Relaxed point defects in CuNbO3 (C2/m)

Each is one defect in a periodic cell, named by the atoms that it adds and removes. Nearby atoms may have rearranged, and its site needn't be the most stable one. Unless it was free, the lattice is the bulk crystal's, which may come from another functional.

Zr in place of one Cu atom (Cu15Nb16O48Zr, charge +3), loosely relaxed in r2SCAN:
80
Lattice="0.0827 -8.5512 -6.7457 -0.0827 -8.5512 6.7457 -9.4621 0 -6.7852" pbc="T T T"
O -8.175 -8.61 -10.505
Nb -9.419 -10.297 -10.121
O -5.938 -7.133 -9.44
O -5.843 -9.942 -9.337
Nb -6.982 -8.568 -8.565
O -8.501 -7.048 -8.426
O -8.522 -9.904 -8.343
Cu -6.838 -4.293 -8.214
Cu -6.729 -12.853 -8.142
Cu -4.646 -11.475 -6.784
Cu -9.458 -9.772 -6.768
O -6.435 -8.474 -6.841
Cu -4.725 -5.622 -6.767
O -7.906 -12.984 -6.747
O -3.073 -8.706 -6.709
O -7.782 -4.313 -6.679
Cu -9.452 -1.447 -6.745
Zr -9.319 -14.556 -6.594
Cu -7.385 -8.458 -5.321
O -0.859 -7.215 -5.308
Cu -7.294 -0.094 -5.297
O -5.617 -14.203 -5.201
O -5.624 -11.358 -5.216
O -5.66 -5.715 -5.173
O -5.69 -2.86 -5.164
O -0.864 -10.025 -5.117
Nb -7.022 -12.72 -5.021
Nb -2.368 -8.618 -5.046
Nb -7.14 -4.307 -4.983
O -8.412 -14.353 -4.659
O -8.249 -11.504 -4.18
O -3.468 -7.21 -4.2
O -3.466 -9.966 -4.095
O -8.247 -5.685 -4.089
O -8.283 -2.964 -4.062
O -3.496 -4.301 -3.831
O -3.458 -12.827 -3.713
O -8.27 -8.502 -3.71
Nb -4.705 -14.584 -3.434
Nb -4.699 -6.015 -3.43
Nb -4.713 -2.593 -3.415
Nb -4.736 -11.091 -3.324
Nb 0.024 -6.876 -3.337
O -6.045 -12.825 -3.088
O -1.193 -8.491 -3.038
O -5.932 -4.285 -2.999
O -1.181 -5.598 -2.746
O -1.231 -14.205 -2.585
O -5.988 -9.912 -2.602
O -6.017 -7.108 -2.597
O -1.206 -2.922 -2.63
O -1.253 -11.414 -2.441
Nb -2.379 -12.845 -1.765
Nb -7.115 -8.497 -1.787
Nb -2.34 -4.308 -1.735
O -3.865 -14.232 -1.606
O -3.841 -11.433 -1.557
O -8.613 -9.938 -1.604
O -3.773 -5.731 -1.628
O -3.77 -2.879 -1.624
Cu -2.221 -0.142 -1.488
Cu -2.097 -8.48 -1.44
O -8.704 -7.071 -1.443
O -1.458 -13.262 -0.063
O -6.496 -8.497 -0.086
O -1.62 -4.351 -0.069
Cu -4.78 -11.51 0.022
O -3.138 -8.55 0.024
Cu -0.009 -7.13 -0.036
Cu -4.742 -5.615 -0.043
Cu -2.656 -12.977 1.324
Cu -2.645 -4.308 1.42
O -0.915 -9.95 1.595
O -0.961 -7.108 1.575
Nb -2.436 -8.606 1.694
O -3.547 -9.981 2.531
O -3.542 -7.212 2.606
Nb -0.093 -6.863 3.321
Nb -0.057 -10.281 3.429
O -1.295 -8.582 3.744

Zr in place of one Cu atom (Cu15Nb16O48Zr, charge +1), loosely relaxed in r2SCAN:
80
Lattice="0.0827 -8.5512 -6.7457 -0.0827 -8.5512 6.7457 -9.4621 0 -6.7852" pbc="T T T"
O -8.157 -8.603 -10.514
Nb -9.409 -10.293 -10.134
O -5.948 -7.163 -9.495
O -5.844 -9.939 -9.327
Nb -6.977 -8.558 -8.562
O -8.508 -7.053 -8.424
O -8.5 -9.909 -8.349
Cu -6.844 -4.287 -8.204
Cu -6.724 -12.866 -8.145
O -7.899 -13.011 -6.75
Cu -4.655 -11.483 -6.78
Cu -9.437 -9.774 -6.779
O -6.395 -8.423 -6.842
Cu -4.714 -5.608 -6.777
Cu -9.436 -1.439 -6.755
O -3.093 -8.747 -6.722
O -7.802 -4.306 -6.677
Zr -9.327 -14.546 -6.602
Cu -7.36 -8.455 -5.326
O -0.836 -7.229 -5.313
O -5.567 -14.191 -5.22
O -5.623 -11.353 -5.207
O -5.642 -5.696 -5.185
O -5.696 -2.843 -5.168
O -0.845 -10.034 -5.126
Nb -2.371 -8.628 -5.058
Nb -7.032 -12.744 -4.996
Nb -7.142 -4.319 -4.98
O -8.416 -14.347 -4.651
O -8.259 -11.486 -4.195
O -3.464 -7.212 -4.22
O -3.478 -9.934 -4.079
O -8.233 -5.692 -4.094
O -8.276 -2.982 -4.052
O -3.479 -4.284 -3.84
O -3.444 -12.826 -3.717
O -8.255 -8.515 -3.719
Nb -4.706 -14.578 -3.441
Nb -9.489 -10.261 -3.371
Nb -4.683 -6.018 -3.431
Nb -4.721 -2.595 -3.422
Nb -4.748 -11.091 -3.341
Nb 0.021 -6.89 -3.349
O -6.074 -12.842 -3.092
O -1.201 -8.498 -3.044
O -5.931 -4.287 -3.006
O -1.173 -5.606 -2.753
O -1.224 -14.197 -2.613
O -5.978 -9.891 -2.6
O -5.985 -7.149 -2.635
O -1.207 -2.915 -2.647
O -1.243 -11.406 -2.485
Nb -2.384 -12.835 -1.815
Nb -7.107 -8.497 -1.775
Nb -2.318 -4.277 -1.772
O -3.878 -14.247 -1.624
O -3.866 -11.435 -1.567
O -8.586 -9.965 -1.609
O -3.754 -5.736 -1.649
O -3.795 -2.891 -1.627
Cu -2.205 -0.156 -1.479
Cu -2.098 -8.481 -1.442
O -8.723 -7.075 -1.444
O -1.452 -13.271 -0.082
O -6.45 -8.451 -0.08
Cu -4.706 -5.604 -0.062
O -1.623 -4.321 -0.088
Cu -4.805 -11.505 0.009
O -3.142 -8.557 0.019
Cu -0.012 -7.14 -0.033
Cu -2.645 -12.978 1.311
Cu -7.355 -8.629 1.44
Cu -2.643 -4.301 1.405
O -0.904 -9.937 1.577
O -0.971 -7.104 1.571
Nb -2.438 -8.605 1.695
O -3.554 -9.964 2.544
O -3.547 -7.22 2.606
Nb -0.095 -6.869 3.326
O -1.296 -8.568 3.743

Zr in place of one Cu atom (Cu15Nb16O48Zr, charge +2, atomic moments summing to 0.9 μB), loosely relaxed in r2SCAN:
80
Lattice="0.0827 -8.5512 -6.7457 -0.0827 -8.5512 6.7457 -9.4621 0 -6.7852" pbc="T T T"
O -8.167 -8.597 -10.507
O -5.953 -7.141 -9.459
O -5.843 -9.943 -9.33
Nb -6.985 -8.568 -8.569
O -8.51 -7.05 -8.422
O -8.519 -9.903 -8.343
Cu -6.841 -4.292 -8.203
Cu -6.728 -12.859 -8.139
Cu -4.65 -11.481 -6.78
Cu -9.456 -9.775 -6.769
O -6.437 -8.455 -6.843
Cu -4.727 -5.613 -6.766
O -7.899 -12.999 -6.742
O -3.095 -8.711 -6.717
O -7.795 -4.309 -6.674
Cu -9.444 -1.438 -6.748
Zr -9.324 -14.546 -6.598
Cu -7.387 -8.455 -5.321
O -0.852 -7.216 -5.31
O -5.597 -14.203 -5.204
O -5.627 -11.362 -5.211
O -5.656 -5.706 -5.172
O -5.689 -2.854 -5.162
O -0.862 -10.024 -5.125
Nb -2.368 -8.622 -5.059
Nb -7.026 -12.736 -4.997
Nb -7.153 -4.307 -4.973
O -8.416 -14.351 -4.654
O -8.257 -11.491 -4.186
O -3.466 -7.211 -4.203
O -3.472 -9.951 -4.093
O -8.249 -5.68 -4.081
O -8.278 -2.962 -4.059
O -3.487 -4.294 -3.831
O -3.461 -12.83 -3.712
O -8.266 -8.51 -3.709
Nb -4.704 -14.585 -3.428
Nb -4.693 -6.016 -3.436
Nb -4.716 -2.597 -3.42
Nb -4.737 -11.092 -3.332
Nb 0.035 -10.295 -3.336
Nb 0.02 -6.881 -3.339
O -6.058 -12.834 -3.086
O -1.199 -8.491 -3.04
O -5.932 -4.285 -2.997
O -1.18 -5.6 -2.745
O -1.229 -14.218 -2.576
O -5.986 -9.903 -2.609
O -6 -7.124 -2.606
O -1.211 -2.92 -2.631
O -1.249 -11.418 -2.484
Nb -2.388 -12.841 -1.777
Nb -7.108 -8.499 -1.782
Nb -2.336 -4.296 -1.743
O -3.884 -14.243 -1.61
O -3.859 -11.425 -1.562
O -8.596 -9.957 -1.601
O -3.766 -5.732 -1.634
O -3.779 -2.884 -1.621
Cu -2.211 -0.145 -1.476
Cu -2.099 -8.48 -1.44
O -8.705 -7.077 -1.439
O -1.445 -13.257 -0.063
O -6.475 -8.494 -0.083
O -1.622 -4.346 -0.071
Cu -4.791 -11.508 0.019
O -3.135 -8.551 0.027
Cu -0.013 -7.131 -0.029
Cu -4.727 -5.616 -0.047
Cu -2.644 -12.973 1.325
Cu -7.365 -8.639 1.448
Cu -2.649 -4.309 1.418
O -0.914 -9.949 1.592
O -0.968 -7.108 1.58
Nb -2.432 -8.607 1.7
O -3.547 -9.978 2.54
O -3.545 -7.222 2.615
Nb -0.097 -6.864 3.335
Nb -0.045 -10.275 3.432
O -1.296 -8.583 3.748

Zr in place of one Cu atom (Cu15Nb16O48Zr, charge +4, atomic moments summing to 1 μB), loosely relaxed in r2SCAN:
80
Lattice="0.0827 -8.5512 -6.7457 -0.0827 -8.5512 6.7457 -9.4621 0 -6.7852" pbc="T T T"
O -8.174 -8.609 -10.505
O -5.953 -7.122 -9.445
O -5.844 -9.94 -9.326
Nb -6.981 -8.562 -8.58
O -8.518 -7.05 -8.426
O -8.532 -9.894 -8.341
Cu -6.844 -4.286 -8.216
Cu -6.73 -12.847 -8.141
O -7.909 -12.967 -6.75
Cu -4.634 -11.465 -6.783
Cu -9.455 -9.774 -6.763
O -6.46 -8.457 -6.845
Cu -4.741 -5.613 -6.763
O -3.061 -8.718 -6.707
O -7.788 -4.296 -6.681
Cu -9.447 -1.433 -6.746
Zr -9.326 -14.535 -6.604
Cu -7.407 -8.443 -5.326
O -0.854 -7.211 -5.318
Cu -7.318 -0.147 -5.309
O -5.609 -14.202 -5.204
O -5.615 -11.355 -5.219
O -5.672 -5.71 -5.167
O -5.693 -2.853 -5.159
O -0.853 -10.008 -5.121
Nb -7.01 -12.72 -5.032
Nb -2.371 -8.607 -5.037
Nb -7.147 -4.296 -4.985
O -8.401 -14.356 -4.675
O -8.241 -11.505 -4.182
O -3.47 -7.2 -4.207
O -3.453 -9.961 -4.086
O -8.255 -5.678 -4.086
O -8.286 -2.95 -4.063
O -3.5 -4.297 -3.822
O -3.459 -12.824 -3.709
O -8.268 -8.5 -3.708
Nb -4.712 -14.572 -3.428
Nb 0.033 -6.864 -3.353
Nb -4.699 -6.007 -3.429
Nb -4.718 -2.596 -3.408
Nb -4.731 -11.088 -3.33
Nb 0.031 -10.303 -3.323
O -6.046 -12.822 -3.09
O -1.192 -8.486 -3.04
O -5.933 -4.281 -2.997
O -1.176 -5.596 -2.756
O -1.233 -14.21 -2.552
O -5.993 -9.912 -2.617
O -6.016 -7.099 -2.585
O -1.197 -2.914 -2.617
O -1.262 -11.416 -2.446
Nb -7.103 -8.499 -1.796
Nb -2.395 -12.84 -1.746
Nb -2.332 -4.309 -1.733
O -3.876 -14.222 -1.598
O -3.848 -11.425 -1.554
O -8.621 -9.926 -1.602
O -3.765 -5.732 -1.629
O -3.76 -2.878 -1.622
Cu -2.197 -0.178 -1.476
Cu -2.082 -8.471 -1.439
O -8.702 -7.072 -1.438
O -1.465 -13.233 -0.05
O -6.506 -8.531 -0.086
O -1.616 -4.366 -0.065
Cu -4.794 -11.493 0.02
O -3.091 -8.532 0.039
Cu 0 -7.096 -0.024
Cu -4.734 -5.617 -0.044
Cu -2.658 -12.955 1.337
Cu -2.643 -4.309 1.423
O -0.908 -9.941 1.6
O -0.945 -7.113 1.586
Nb -2.444 -8.599 1.735
O -3.544 -9.987 2.537
O -3.538 -7.204 2.628
Nb -0.094 -6.849 3.341
Nb -0.047 -10.291 3.418
O -1.292 -8.584 3.748
